Relaxed surfaces of V5B6 (Cmmm)

Miller indices refer to the conventional cell with roughly a = 3.0 Å, b = 21.2 Å, c = 3.0 Å. A slab's termination, or an adsorbate's site, needn't be the most stable one. Unless it was free, the lattice is the bulk crystal's, which may come from another functional.

A (171) slab (36 B and 30 V atoms), relaxed in r2SCAN:
66
Lattice="4.2393 0 0 -1.2229 12.9103 0 0 0 24.3305" pbc="T T F"
V 2.974 2.286 7.378
B 1.967 4.141 7.367
B 0.876 2.9 7.644
V 0.776 10.124 7.682
B -0.253 12.043 7.764
V -0.218 4.89 7.974
B 2.926 10.708 7.962
B 1.912 5.64 8.122
B 3.014 6.949 8.064
V 1.828 12.578 8.181
V 0.835 7.479 8.462
V 0.965 1.054 8.944
B -0.138 2.973 9.07
V 2.981 8.845 9.244
B 3.068 1.595 9.387
B 1.902 10.829 9.439
V 1.972 3.671 9.599
B 0.916 5.729 9.724
B 0.857 9.396 9.696
V -0.217 11.37 9.859
B -0.141 4.371 10.081
V 3.013 6.264 10.154
V 1.882 12.742 10.728
B 2.024 1.74 10.794
V 0.898 7.618 11.041
B 0.987 0.373 11.115
B -0.187 9.593 11.148
V -0.094 2.433 11.297
B 3.017 8.176 11.435
B 3.067 4.512 11.49
V 1.932 10.145 11.54
B 2.023 3.136 11.803
V 0.94 5.051 11.871
B -0.043 0.516 12.527
V -0.183 11.511 12.459
V 3.064 6.417 12.79
B 1.929 12.05 12.841
B 1.979 8.387 12.895
V 2.074 1.22 13.033
B 0.993 3.279 13.216
B 0.944 6.969 13.183
V -0.141 8.944 13.29
B -0.044 1.912 13.537
V 3.114 3.821 13.602
V 1.984 10.298 14.176
B 0.898 12.192 14.25
V 0.974 5.192 14.471
B -0.1 7.167 14.634
B -0.159 10.834 14.606
V -1.215 12.891 14.731
B 3.151 2.057 14.943
B 3.094 5.734 14.891
V 2.016 7.718 15.086
B 2.118 0.68 15.26
V 1.015 2.599 15.387
V -0.078 9.083 15.869
V 3.169 3.985 16.149
B 3.085 10.923 16.209
B 1.983 9.613 16.266
B 2.071 5.855 16.369
V 0.975 11.672 16.357
B 1.01 4.52 16.567
V -0.019 6.439 16.649
B 1.104 0.752 16.686
V 3.245 1.366 16.953
B 3.03 12.422 16.964

A (0 14 1) slab (48 B and 40 V atoms), relaxed in r2SCAN with the first 37 atoms held:
88
Lattice="2.9645 0 0 -1.4823 23.6991 0 0 0 27.4318" pbc="T T F"
V 1.482 12.374 11.409
B 0 2.158 11.53
V 1.482 3.812 11.607
V 0 17.175 11.967
B 1.482 18.829 12.044
V 0 8.612 12.165
B 1.482 10.267 12.241
B 1.482 1.741 12.366
V 0 0 12.463
B 0 21.958 12.56
B 0 13.432 12.685
V 1.482 15.087 12.76
B 0 4.87 12.881
V 1.482 6.524 12.959
V 0 19.887 13.318
B 1.482 21.542 13.396
V 0 11.325 13.516
B 1.482 12.98 13.592
B 1.482 4.454 13.717
V 0 2.712 13.814
B 1.482 0.971 13.911
B 0 16.144 14.036
V 1.482 17.799 14.112
B 0 7.582 14.232
V 1.482 9.237 14.31
B 0 0.555 14.747
V 0 22.6 14.669
V 0 14.037 14.867
B 1.482 15.692 14.943
B 1.482 7.166 15.068
V 0 5.425 15.165
B 1.482 3.684 15.262
B 0 18.857 15.387
V 1.482 20.512 15.463
B 0 10.295 15.583
V 1.482 11.949 15.661
V 1.482 1.613 16.02
B 0 2.599 7.366
V 1.482 4.175 7.409
B 1.482 2.096 8.014
V 0 0.501 8.237
B 0 5.308 8.619
V 1.482 6.908 8.776
B 1.482 20.423 8.914
V 0 22.038 8.961
B 0 19.878 9.443
V 0 3.218 9.472
B 1.482 4.846 9.523
B 0 16.603 9.862
V 1.482 18.274 9.872
B 0 8.022 9.966
V 1.482 9.642 10.128
V 1.482 1.081 10.215
B 1.482 23.112 10.185
B 1.482 16.084 10.46
V 0 14.506 10.72
V 0 5.909 10.801
B 1.482 7.573 10.872
B 0 22.709 11.018
V 1.482 20.979 11.145
B 0 19.246 11.185
B 0 10.696 11.345
B 0 3.281 16.101
V 0 16.745 16.259
B 1.482 18.408 16.287
B 1.482 9.886 16.411
V 0 8.146 16.503
B 1.482 6.383 16.648
V 1.482 23.201 16.704
B 0 13.004 16.941
V 1.482 14.634 17.004
B 0 21.622 16.967
V 1.482 4.351 17.28
B 0 5.972 17.484
V 0 19.445 17.544
B 1.482 21.085 17.578
V 0 10.862 17.839
B 1.482 12.585 17.787
B 1.482 9.12 17.966
V 1.482 17.319 18.279
B 0 15.731 18.503
V 1.482 7.11 18.652
B 0 8.71 18.807
V 0 13.555 19.106
B 1.482 15.218 19.107
B 1.482 11.939 19.505
V 1.482 9.857 19.984
B 0 11.407 20.06

A (1 15 0) slab (54 B and 45 V atoms), relaxed in r2SCAN:
99
Lattice="3.0304 0 0 0 24.6172 0 0 0 25.4415" pbc="T T F"
V 0 22.323 7.411
B 1.515 23.912 7.359
B 1.515 0.972 7.5
V 1.515 12.576 7.6
B 0 14.115 7.572
V 0 2.668 7.766
B 1.515 4.322 7.771
V 1.515 17.404 7.815
B 0 15.887 7.865
B 1.515 6.091 8.033
V 0 7.632 7.98
B 1.515 21.18 8.526
V 0 19.532 8.605
B 0 11.418 8.721
V 1.515 9.745 8.764
B 1.515 22.917 8.784
V 0 0.02 8.932
V 1.515 14.815 8.959
B 1.515 1.689 9.063
V 0 5.043 9.15
B 0 13.171 9.068
B 1.515 3.418 9.279
B 1.515 18.505 9.824
V 0 16.909 9.873
V 1.515 7.112 10.04
B 0 8.723 9.989
B 1.515 20.241 10.015
V 0 21.949 10.212
B 0 10.49 10.254
V 1.515 12.13 10.266
B 1.515 23.653 10.351
V 0 2.394 10.526
B 1.515 0.775 10.561
V 0 14.19 11.128
B 1.515 15.814 11.091
V 1.515 4.425 11.342
B 0 6.05 11.281
B 1.515 17.565 11.314
V 1.515 9.458 11.518
V 0 19.276 11.457
B 0 7.833 11.552
B 1.515 20.973 11.605
B 1.515 22.713 11.826
V 0 24.339 11.796
V 0 11.501 12.38
B 1.515 13.132 12.355
V 1.515 1.761 12.644
B 0 3.391 12.599
B 1.515 14.873 12.568
V 0 16.585 12.721
B 0 5.161 12.842
V 1.515 6.791 12.797
B 1.515 18.297 12.873
B 1.515 20.037 13.087
V 0 21.669 13.061
V 0 8.831 13.645
B 1.515 10.456 13.615
B 1.515 12.196 13.836
B 0 0.72 13.89
V 1.515 23.711 13.924
V 0 13.893 13.985
V 1.515 4.127 14.099
B 1.515 15.604 14.128
B 0 2.503 14.161
V 0 18.98 14.313
B 1.515 17.355 14.35
V 0 6.158 14.915
B 1.515 7.777 14.88
B 1.515 9.517 15.09
V 0 11.221 15.23
V 1.515 21.04 15.175
B 0 22.68 15.188
V 1.515 1.44 15.401
B 1.515 12.928 15.427
B 0 24.446 15.453
B 1.515 14.664 15.617
V 0 16.261 15.569
B 1.515 5.135 16.162
V 0 3.51 16.292
B 1.515 6.863 16.379
B 0 19.999 16.373
V 0 8.533 16.509
V 1.515 18.355 16.482
B 1.515 10.252 16.657
B 0 21.752 16.72
V 1.515 23.425 16.678
V 0 13.638 16.837
B 1.515 11.989 16.915
B 1.515 2.461 17.408
V 0 0.92 17.461
V 1.515 15.766 17.626
B 0 17.283 17.576
B 1.515 4.231 17.67
V 0 5.884 17.675
V 1.515 20.593 17.841
B 1.515 7.58 17.941
B 0 19.054 17.87
V 0 10.847 18.031
B 1.515 9.258 18.083

A (191) slab (42 B and 35 V atoms), relaxed in r2SCAN with the first 30 atoms held:
77
Lattice="4.2393 0 0 0.8502 14.2338 0 0 0 26.0462" pbc="T T F"
V 0.757 11.058 10.9
B 2.83 14.194 10.876
B 4.006 6.458 11.03
V 0.897 1.92 11.217
B 2.97 5.055 11.191
V 1.887 7.099 11.608
B 0.804 9.143 12.026
V 2.877 12.277 12
B 4.006 7.74 12.187
B 0.943 0.003 12.341
V 3.016 3.139 12.317
B 4.996 12.775 12.449
V 2.923 9.639 12.473
B 1.933 5.038 12.603
V 3.063 0.501 12.79
B 0.897 3.635 12.764
V 4.053 5.679 13.182
B 2.97 7.723 13.599
V 0.804 10.857 13.573
B 1.933 6.32 13.76
V 0.943 1.719 13.89
B 3.96 12.817 13.914
V 0.85 8.219 14.046
B 2.923 11.355 14.022
B 4.1 3.618 14.176
B 3.063 2.215 14.337
V 1.84 13.315 14.363
V 1.98 4.259 14.755
V 2.97 9.438 15.146
B 0.897 6.303 15.172
V 3.956 2.403 7.44
B 1.874 2.897 7.714
B 2.921 4.266 7.687
V 0.71 7.416 7.697
B 3.948 9.263 7.902
B 2.854 8.001 8.033
V 0.773 4.708 8.181
V 1.76 9.937 8.592
B 3.891 10.668 8.824
V 1.953 0.96 8.899
B 0.754 11.981 8.916
V 2.941 6.014 9.107
B 0.857 2.843 9.237
B 4.057 1.407 9.328
V 2.821 12.459 9.387
B 1.838 7.897 9.457
B 0.807 6.485 9.612
V 2.976 3.32 9.7
V 3.951 8.531 10.063
B 2.897 10.566 10.431
V 4.954 13.673 10.357
B 1.843 9.172 10.622
V 0.847 4.576 10.737
B 3.021 1.408 10.771
B 4.105 4.899 15.343
V 3.11 0.313 15.435
B 1.885 11.391 15.496
B 0.842 9.936 15.59
B 2.026 2.18 15.736
V 3.001 6.811 15.674
B 0.97 0.79 15.926
V 4.001 11.883 16.011
V 4.156 2.825 16.283
V 0.92 8.043 16.639
B 3.059 4.853 16.72
B 2.024 3.464 16.884
V 1.901 13.143 16.965
B 3.002 8.528 17.128
B 4.068 9.879 17.078
V 0.925 5.286 17.162
V 1.971 10.428 17.417
B 3.961 13.624 17.43
B 4.213 0.7 17.518
V 2.108 1.439 17.771
B 1.022 3.373 18.339
B 4.156 2.111 18.447
V 3.157 3.929 18.611

A (0 12 1) slab (42 B and 35 V atoms), relaxed in r2SCAN:
77
Lattice="2.9645 0 0 -1.4823 21.0301 0 0 0 25.2811" pbc="T T F"
B 1.482 20.619 7.391
V 1.482 1.121 7.561
B 0 8.164 7.709
V 1.482 9.72 7.847
B 0 20.052 7.914
B 0 16.765 8.077
V 1.482 18.419 8.202
B 1.482 7.612 8.327
V 0 5.995 8.453
B 1.482 16.209 8.636
B 0 2.19 8.8
V 0 14.613 8.776
V 1.482 3.881 9.022
B 0 10.779 9.119
V 1.482 12.46 9.331
B 1.482 1.732 9.611
B 0 19.299 9.585
V 1.482 21.022 9.64
V 0 8.645 9.857
B 1.482 10.275 9.985
V 0 17.202 10.225
B 0 4.815 10.339
B 1.482 18.822 10.401
V 1.482 6.473 10.472
B 0 13.4 10.663
V 1.482 15.056 10.818
B 1.482 0.872 11.125
V 0 2.616 11.13
B 1.482 4.356 11.137
V 0 11.243 11.327
B 1.482 12.896 11.517
B 0 7.446 11.846
V 0 19.787 11.754
B 0 0.4 11.933
V 1.482 9.092 12.014
B 0 16.007 12.216
V 1.482 17.661 12.402
B 1.482 3.498 12.637
V 0 5.24 12.641
B 1.482 6.982 12.644
V 0 13.85 12.879
B 1.482 15.504 13.065
V 1.482 1.388 13.267
B 0 10.08 13.348
B 0 3.035 13.435
V 1.482 11.724 13.528
B 0 18.614 13.764
V 1.482 20.267 13.954
B 1.482 6.124 14.144
V 0 7.865 14.151
B 1.482 9.608 14.156
V 0 16.454 14.463
B 1.482 18.111 14.618
V 1.482 4.007 14.809
B 0 5.666 14.942
B 0 12.688 14.88
V 1.482 14.308 15.056
B 1.482 0.205 15.296
V 0 1.835 15.425
V 0 10.488 15.641
B 1.482 8.748 15.67
B 1.482 12.212 15.696
V 0 19.051 15.951
B 1.482 20.731 16.162
V 1.482 6.6 16.259
B 0 8.291 16.482
V 1.482 16.897 16.505
B 0 15.301 16.645
V 0 4.485 16.828
B 1.482 2.868 16.954
V 0 13.091 17.079
B 1.482 14.745 17.204
V 1.482 0.76 17.434
B 1.482 11.459 17.367
B 0 2.317 17.572
V 1.482 9.359 17.72
B 0 10.891 17.89

A (0 10 1) slab (36 B and 30 V atoms), relaxed in r2SCAN with the first 26 atoms held:
66
Lattice="2.9645 0 0 -1.4823 18.4729 0 0 0 25.1171" pbc="T T F"
V 0 12.091 10.584
B 0 8.283 10.747
B 1.482 13.716 10.903
V 1.482 9.91 11.064
V 0 6.078 11.261
B 0 2.271 11.422
B 1.482 7.704 11.578
V 1.482 3.896 11.741
B 0 16.736 11.871
V 0 0 12.029
B 1.482 1.737 12.188
V 0 14.577 12.318
B 0 10.769 12.48
B 1.482 16.202 12.637
V 1.482 12.395 12.797
V 0 8.563 12.995
B 0 4.756 13.155
B 1.482 10.189 13.312
V 1.482 6.381 13.474
B 1.482 0.749 13.604
V 0 2.486 13.763
B 1.482 4.222 13.921
V 0 17.063 14.051
B 0 13.255 14.214
B 0 0.215 14.37
V 1.482 14.881 14.531
B 0 3.325 7.374
V 1.482 4.871 7.646
V 0 1.113 7.922
B 1.482 2.73 7.942
B 1.482 15.754 8.04
V 0 17.345 8.321
B 0 11.836 8.419
B 0 15.137 8.483
V 1.482 13.488 8.673
B 1.482 11.235 8.937
B 0 5.81 9.012
V 0 9.636 8.962
V 1.482 7.459 9.353
V 0 3.626 9.55
B 1.482 18.226 9.692
B 1.482 5.235 9.828
V 1.482 1.399 9.963
B 0 14.255 10.115
V 1.482 15.975 10.327
B 0 17.705 10.455
V 0 11.039 14.767
B 0 7.239 14.894
B 1.482 12.678 15.038
V 1.482 8.841 15.195
B 1.482 3.236 15.354
V 0 4.978 15.474
B 1.482 6.698 15.67
V 1.482 1.042 15.756
B 0 2.715 16.123
V 1.482 17.364 16.146
B 0 15.76 16.185
V 0 13.521 16.433
B 1.482 15.135 16.708
B 0 9.707 16.838
V 1.482 11.311 16.85
V 0 7.466 17.117
B 1.482 5.811 17.274
V 1.482 3.685 17.448
B 1.482 9.11 17.361
B 0 5.201 17.747

A (0 12 1) slab (42 B and 35 V atoms), relaxed in r2SCAN with the first 32 atoms held:
77
Lattice="2.9645 0 0 -1.4823 21.0301 0 0 0 26.4494" pbc="T T F"
B 1.482 0.876 11.103
V 0 2.62 11.118
B 1.482 4.364 11.133
V 0 11.234 11.374
B 1.482 12.881 11.556
V 0 19.791 11.726
B 0 7.453 11.848
B 0 0.407 11.91
V 1.482 9.099 12.032
B 0 16.01 12.203
V 1.482 17.657 12.384
B 1.482 3.496 12.626
V 0 5.24 12.641
B 1.482 6.984 12.655
V 0 13.854 12.897
B 1.482 15.501 13.079
V 1.482 1.381 13.249
B 0 3.027 13.433
B 0 10.073 13.371
V 1.482 11.719 13.555
B 0 18.63 13.725
V 1.482 20.277 13.907
B 1.482 6.116 14.148
V 0 7.86 14.163
B 1.482 9.604 14.178
V 0 16.474 14.419
B 1.482 18.121 14.601
V 1.482 4.001 14.772
B 0 12.693 14.894
B 0 5.647 14.956
V 1.482 14.339 15.077
B 1.482 0.22 15.248
B 1.482 20.605 7.368
V 1.482 1.113 7.533
B 0 20.041 7.889
B 0 16.749 8.079
V 1.482 18.406 8.185
B 1.482 16.196 8.65
B 0 2.213 8.78
V 0 14.597 8.769
V 1.482 3.817 9.085
B 0 10.801 9.228
V 1.482 12.433 9.366
B 1.482 1.746 9.586
B 0 19.293 9.564
V 1.482 21.022 9.618
B 1.482 10.223 9.802
V 0 8.629 9.965
V 0 17.196 10.214
B 0 4.831 10.318
B 1.482 18.82 10.381
V 1.482 6.511 10.532
B 0 13.387 10.688
V 1.482 15.043 10.822
V 0 1.864 15.436
B 1.482 8.755 15.669
V 0 10.49 15.653
B 1.482 12.221 15.724
V 0 19.057 15.922
B 1.482 20.75 16.12
V 1.482 6.637 16.337
B 0 8.299 16.473
V 1.482 16.921 16.491
B 0 15.329 16.651
B 1.482 2.832 16.785
V 0 4.456 16.944
V 0 13.106 17.097
B 1.482 14.771 17.215
V 1.482 0.723 17.388
B 1.482 11.478 17.422
B 0 2.311 17.654
V 1.482 9.291 17.766
B 0 10.9 17.915
V 0 7.09 18.347
B 1.482 5.486 18.476
V 1.482 3.372 18.935
B 0 4.942 19.088

A (1 11 0) slab (42 B and 35 V atoms), relaxed in r2SCAN:
77
Lattice="3.0304 0 0 0 19.4296 0 0 0 24.9333" pbc="T T F"
V 0 14.912 7.339
V 1.515 2.671 7.476
B 1.515 11.605 7.554
B 1.515 13.4 7.593
B 0 1.165 7.727
B 1.515 8.229 7.707
B 0 18.787 7.664
B 1.515 6.55 7.773
V 0 9.96 7.754
V 1.515 17.181 7.868
V 0 4.885 8.013
V 0 12.494 8.83
V 1.515 0.244 8.942
V 0 7.48 9.249
B 1.515 9.15 9.161
B 1.515 10.897 9.162
B 0 16.268 9.185
B 1.515 4.007 9.34
B 1.515 5.761 9.319
B 0 18.05 9.269
V 1.515 14.679 9.444
V 0 2.425 9.594
V 0 10.043 10.529
V 1.515 17.188 10.62
B 1.515 6.682 10.783
B 1.515 8.436 10.768
B 0 13.777 10.812
B 1.515 1.508 10.944
B 1.515 3.272 10.943
V 0 4.978 10.876
B 0 15.576 10.857
V 1.515 12.173 11.078
V 0 19.332 11.191
V 0 7.561 12.135
V 1.515 14.708 12.226
B 1.515 4.2 12.4
B 1.515 5.954 12.379
B 1.515 0.775 12.533
V 0 2.488 12.467
B 0 11.31 12.459
B 0 13.095 12.475
B 1.515 18.451 12.554
V 1.515 9.697 12.708
V 0 16.844 12.798
V 0 5.073 13.743
V 1.515 12.232 13.856
B 1.515 1.704 13.991
B 1.515 3.468 13.989
B 0 8.829 14.076
B 0 10.628 14.121
V 0 19.427 14.057
B 1.515 15.969 14.165
B 1.515 17.723 14.15
V 1.515 7.217 14.314
V 0 14.363 14.404
V 0 2.55 15.339
V 1.515 9.726 15.489
B 1.515 0.968 15.593
B 1.515 18.644 15.614
B 0 6.355 15.664
B 0 8.137 15.749
V 0 16.925 15.684
B 1.515 13.508 15.771
B 1.515 15.255 15.773
V 1.515 4.732 15.991
V 0 11.911 16.104
V 0 0.091 16.92
V 1.515 7.224 17.065
B 0 3.81 17.207
V 0 14.445 17.179
B 1.515 16.176 17.226
B 1.515 17.855 17.16
B 0 5.618 17.269
B 1.515 11.005 17.341
B 1.515 12.8 17.379
V 1.515 2.304 17.457
V 0 9.494 17.595

A (1 11 1) slab (48 B and 40 V atoms), relaxed in r2SCAN with the first 37 atoms held:
88
Lattice="4.2393 0 0 -1.3161 15.7324 0 0 0 27.5777" pbc="T T F"
B 0.804 7.428 11.447
B 1.84 8.84 11.427
V 4.1 0.37 11.55
V 2.83 13.43 11.757
B 1.98 0.821 12.047
B 3.016 2.286 12.086
V -0.28 9.42 12.066
V 0.85 5.409 12.375
V 0.897 2.736 12.582
B 1.84 10 12.706
B 2.877 11.412 12.686
B 2.97 5.858 12.87
B -0.233 7.27 12.85
V 0.71 14.533 12.974
V 0.757 11.86 13.181
B 0.943 0.716 13.509
V 1.887 7.85 13.49
B 2.83 14.983 13.47
V 3.016 3.839 13.798
V 3.063 1.167 14.006
B -0.233 8.43 14.129
B 0.804 9.842 14.109
B 0.897 4.288 14.293
B 1.933 5.7 14.273
V 2.877 12.963 14.397
V 2.923 10.29 14.604
V -0.186 6.28 14.913
B 0.757 13.413 14.894
B 1.794 14.879 14.932
V 0.943 2.269 15.222
V -0.326 15.329 15.429
B 2.97 8.272 15.533
B 1.933 6.86 15.553
B 3.063 2.718 15.717
B -0.14 4.13 15.697
V 0.804 11.393 15.82
V 0.85 8.721 16.028
V 1.787 5.189 7.441
B -0.299 5.641 7.778
B 0.748 7.01 7.89
V 2.782 10.137 8.21
V 2.845 7.394 8.423
B 0.688 10.688 8.601
B 1.782 11.956 8.6
V -0.216 3.654 8.761
B 1.896 3.945 9.191
B 2.919 5.431 9.282
V -0.405 12.556 9.353
V 0.774 8.604 9.472
B 1.727 13.262 9.658
V 0.806 5.841 9.788
B 2.825 14.563 9.896
B 2.88 9.015 10.022
B -0.329 10.437 10.007
V 1.942 1.925 10.193
V 0.652 14.978 10.414
B -0.187 2.402 10.631
B 0.861 3.829 10.664
V 1.784 11.004 10.673
V 2.924 7.004 10.944
V 2.975 4.289 11.155
B 0.731 12.989 11.246
B -0.324 11.584 11.293
V 1.977 4.717 16.327
B 2.915 11.846 16.309
B -0.28 13.3 16.363
V 3.114 0.714 16.617
V 1.835 13.737 16.923
B -0.14 5.3 16.988
B 0.905 6.693 16.958
B 2.031 2.54 17.103
B 0.975 1.137 17.152
V 2.995 9.859 17.15
V 3.02 7.142 17.39
V -0.072 3.111 17.716
B 0.838 10.28 17.685
B 1.9 11.633 17.784
V -0.258 14.89 17.999
V -0.194 12.144 18.178
B 2.035 3.705 18.379
B 3.06 5.135 18.389
B 1.798 15.325 18.506
B -0.019 0.884 18.722
V 0.929 5.439 18.822
V 2.116 1.589 19.05
B -0.071 2.186 19.792
B 1.031 3.457 19.801
V 3.173 3.97 20.149

A (1 13 0) slab (48 B and 40 V atoms), relaxed in r2SCAN with the first 33 atoms held:
88
Lattice="3.0304 0 0 0 21.9766 0 0 0 25.4889" pbc="T T F"
B 0 6.196 10.906
V 1.515 4.574 11.031
V 1.515 9.605 10.957
B 0 7.983 11.082
B 1.515 13.315 11.556
V 0 11.694 11.683
B 1.515 15.063 11.662
V 0 16.778 11.707
V 0 21.862 11.73
B 1.515 18.493 11.751
B 1.515 20.241 11.857
B 0 3.597 12.331
V 1.515 7.005 12.382
V 1.515 1.975 12.456
B 0 5.383 12.507
B 1.515 10.715 12.982
V 0 9.094 13.109
B 1.515 12.464 13.088
V 0 14.179 13.132
B 1.515 15.893 13.176
V 0 19.263 13.155
B 1.515 17.642 13.282
B 0 0.997 13.757
V 1.515 4.406 13.808
B 0 2.784 13.933
V 1.515 21.352 13.882
B 1.515 8.116 14.407
V 0 6.495 14.534
B 1.515 9.865 14.513
V 0 11.579 14.557
B 1.515 13.294 14.602
V 0 16.664 14.581
B 1.515 15.043 14.708
B 1.515 21.188 7.333
B 1.515 0.898 7.38
B 1.515 4.271 7.476
V 0 7.579 7.517
V 0 19.599 7.48
V 0 2.615 7.554
B 1.515 6.056 7.654
B 0 11.4 8.123
V 1.515 9.789 8.211
V 1.515 14.7 8.172
B 0 13.192 8.306
B 1.515 18.519 8.663
V 0 5.061 8.818
V 0 16.875 8.841
B 1.515 20.27 8.813
V 0 0.024 8.862
B 1.515 1.704 8.898
B 1.515 3.444 9.026
B 0 8.789 9.461
V 1.515 12.194 9.46
V 1.515 7.189 9.604
B 0 10.556 9.672
B 1.515 15.916 10.116
B 1.515 17.664 10.205
V 0 2.488 10.321
V 0 14.32 10.262
V 0 19.382 10.297
B 1.515 21.095 10.332
B 1.515 0.87 10.441
V 1.515 1.801 15.234
B 0 20.399 15.215
V 1.515 18.763 15.31
B 0 0.198 15.371
B 1.515 5.54 15.822
V 0 3.919 16.019
B 1.515 7.284 15.958
V 0 8.957 15.991
B 1.515 10.679 16.043
V 0 14.025 15.998
B 1.515 12.432 16.145
B 0 17.799 16.573
V 1.515 21.232 16.658
V 1.515 16.165 16.782
B 0 19.567 16.806
B 1.515 2.928 17.186
V 0 1.393 17.321
V 0 6.367 17.297
B 1.515 4.709 17.367
V 0 11.462 17.407
B 1.515 8.096 17.474
B 1.515 9.778 17.528
B 0 15.156 17.938
V 1.515 18.482 18
V 1.515 13.636 18.088
B 0 16.944 18.126

A (0 10 1) slab (36 B and 30 V atoms), relaxed in r2SCAN:
66
Lattice="2.9645 0 0 -1.4823 18.4729 0 0 0 24.7637" pbc="T T F"
V 0 1.103 7.377
B 1.482 15.784 7.557
B 1.482 2.534 7.709
V 0 17.37 7.849
B 0 11.884 7.928
B 0 15.166 7.998
V 1.482 13.524 8.182
V 0 9.68 8.419
B 1.482 11.282 8.443
B 0 5.877 8.538
V 1.482 7.461 8.803
V 0 3.567 8.892
B 1.482 5.237 9.076
B 1.482 18.23 9.211
V 1.482 1.358 9.526
B 0 14.283 9.63
V 1.482 15.984 9.852
B 0 17.692 9.985
V 0 12.134 10.097
B 0 8.297 10.21
B 1.482 13.736 10.406
V 1.482 9.936 10.502
V 0 6.075 10.708
B 0 2.278 10.882
B 1.482 7.709 11.015
V 1.482 3.905 11.15
B 0 16.732 11.415
V 1.482 18.467 11.551
B 1.482 1.739 11.673
V 0 14.57 11.843
B 0 10.767 11.98
B 1.482 16.206 12.174
V 1.482 12.404 12.308
V 0 8.555 12.456
B 0 4.752 12.59
B 1.482 10.191 12.783
V 1.482 6.388 12.921
B 1.482 0.746 13.091
V 0 2.491 13.213
B 1.482 4.227 13.349
V 0 17.054 13.614
B 0 13.25 13.749
B 0 0.207 13.882
V 1.482 14.884 14.056
V 0 11.023 14.262
B 0 7.223 14.358
B 1.482 12.662 14.554
V 1.482 8.825 14.667
B 1.482 3.267 14.778
V 0 4.975 14.912
B 1.482 6.676 15.134
V 1.482 1.128 15.238
B 0 2.729 15.553
B 0 15.722 15.688
V 1.482 17.392 15.872
V 0 13.498 15.961
B 1.482 15.081 16.226
B 0 9.677 16.32
V 1.482 11.278 16.345
V 0 7.434 16.582
B 1.482 5.793 16.766
B 1.482 9.075 16.835
V 1.482 3.589 16.915
B 0 18.424 17.055
B 0 5.174 17.207
V 0 1.382 17.387

A (1 13 1) slab (48 B and 40 V atoms), relaxed in r2SCAN with the first 39 atoms held:
88
Lattice="4.2393 0 0 0.757 17.3608 0 0 0 27.4462" pbc="T T F"
B 0.897 4.791 11.68
B 2.83 15.518 11.736
B 1.933 6.2 11.776
B 4.006 8.932 11.856
B 3.867 16.975 11.895
B 0.804 10.341 11.952
V 0.99 0.022 12.427
V 0.943 2.703 12.439
V 4.053 6.725 12.461
V 2.923 10.748 12.482
V 2.877 13.428 12.494
B 3.063 3.11 12.97
B 0.757 13.836 13.026
B 4.1 4.519 13.065
B 1.933 7.251 13.146
B 2.97 8.66 13.241
B 1.794 15.294 13.185
V 3.11 1.022 13.729
V 3.913 15.702 13.717
V 1.98 5.044 13.75
V 0.85 9.067 13.772
V 0.804 11.747 13.784
B 0.99 1.428 14.259
B 2.923 12.155 14.316
B 2.026 2.837 14.355
B 4.1 5.57 14.435
B 0.897 6.979 14.531
B 3.96 13.613 14.475
V 4.146 3.363 15.04
V 1.84 14.021 15.007
V 1.794 16.701 15.019
V 3.016 7.385 15.061
V 2.97 10.066 15.074
B 3.913 17.108 15.549
B 4.193 1.156 15.645
B 0.85 10.474 15.606
B 2.026 3.888 15.725
B 3.063 5.297 15.821
B 1.887 11.931 15.765
V 0.686 9.437 7.44
B 2.835 9.946 7.82
B 3.94 11.205 7.933
V 2.953 7.897 8.61
V 1.751 11.739 8.721
B 0.816 8.154 9.117
B 3.886 12.415 9.106
B 1.834 9.579 9.22
B 0.753 13.685 9.424
V 0.837 6.101 9.944
V 3.941 10.11 9.928
V 2.81 14.078 9.963
V 2.74 16.824 10.013
B 2.96 6.456 10.351
B 4.886 17.308 10.446
B 3.999 7.864 10.47
B 1.838 10.633 10.587
B 0.955 1.282 10.662
B 2.892 12.037 10.651
V 0.713 15.14 11.131
V 3.04 1.664 11.229
V 3.02 4.404 11.218
V 1.887 8.405 11.176
V 0.755 12.412 11.217
V 3.995 12.336 16.234
V 3.976 15.053 16.235
V 2.087 1.673 16.306
V 0.941 5.679 16.357
V 0.897 8.416 16.377
B 1.803 15.425 16.782
B 3.019 8.822 16.902
B 4.198 2.185 17.019
B 0.989 3.599 17.115
B 4.056 10.27 17.083
B 2.902 16.702 17.123
V 0.035 0.017 17.488
V 1.949 10.643 17.497
V 3.062 6.742 17.602
V 3.093 3.967 17.697
B 0.948 7.109 18.142
B 2.09 0.552 18.288
B 1.968 8.582 18.332
B 3.183 1.818 18.395
V 1.089 2.335 18.831
V 1.018 5.081 18.84
V 4.068 8.824 18.839
B 3.108 5.431 19.405
B 4.164 6.774 19.624
V 2.079 7.228 19.996

A (061) slab (30 B and 25 V atoms), relaxed in r2SCAN with the first 22 atoms held:
55
Lattice="2.9645 0 0 -1.4823 13.9397 0 0 0 25.9955" pbc="T T F"
B 0 2.35 11.033
V 0 0 11.056
B 1.482 11.589 11.08
B 1.482 1.643 11.642
V 1.482 3.845 11.746
V 0 6.078 11.824
B 0 8.342 11.874
B 1.482 7.574 12.535
V 1.482 9.838 12.586
V 0 12.071 12.664
B 1.482 0.334 12.768
B 0 4.327 13.33
V 0 1.976 13.353
B 1.482 13.566 13.377
B 1.482 3.619 13.939
V 1.482 5.821 14.043
V 0 8.054 14.121
B 0 10.318 14.172
B 1.482 9.55 14.833
V 1.482 11.815 14.883
V 1.482 0.108 14.961
B 1.482 2.31 15.065
B 0 4.46 7.459
B 1.482 3.807 7.97
V 1.482 5.927 7.978
V 0 8.175 8.199
B 0 10.42 8.216
B 1.482 9.721 8.567
B 0 0.348 8.82
V 1.482 11.949 8.869
B 0 13.586 9.109
V 1.482 1.829 9.456
V 0 4.087 9.544
B 0 6.371 9.572
B 1.482 5.623 10.222
V 1.482 7.896 10.248
V 0 10.128 10.394
B 0 12.326 10.457
V 0 3.96 15.626
B 0 6.289 15.639
B 0 1.61 15.69
B 1.482 5.571 16.261
V 1.482 7.778 16.325
V 0 10.013 16.433
B 0 12.297 16.463
B 1.482 11.532 17.106
V 1.482 13.752 17.144
V 1.482 2.131 17.233
B 1.482 4.312 17.62
B 0 3.603 17.897
V 0 5.967 17.85
B 0 8.225 18.135
B 1.482 7.506 18.494
V 1.482 9.804 18.518
V 0 11.947 18.62
